Relaxed crystal structures

KZrS2F (P21/m), relaxed in r2SCAN:
{"group": "P2_1/m", "cell": {"a": 7.578, "b": 3.741, "c": 8.621, "beta": 108.05}, "sites": [["K", "2e", 0.2018, 0.25, 0.3006], ["Zr", "2e", 0.3255, 0.25, 0.8205], ["S", "2e", 0.6574, 0.25, 0.3692], ["S", "2e", 0.6829, 0.25, 0.9665], ["F", "2e", 0.0479, 0.25, 0.7576]]}
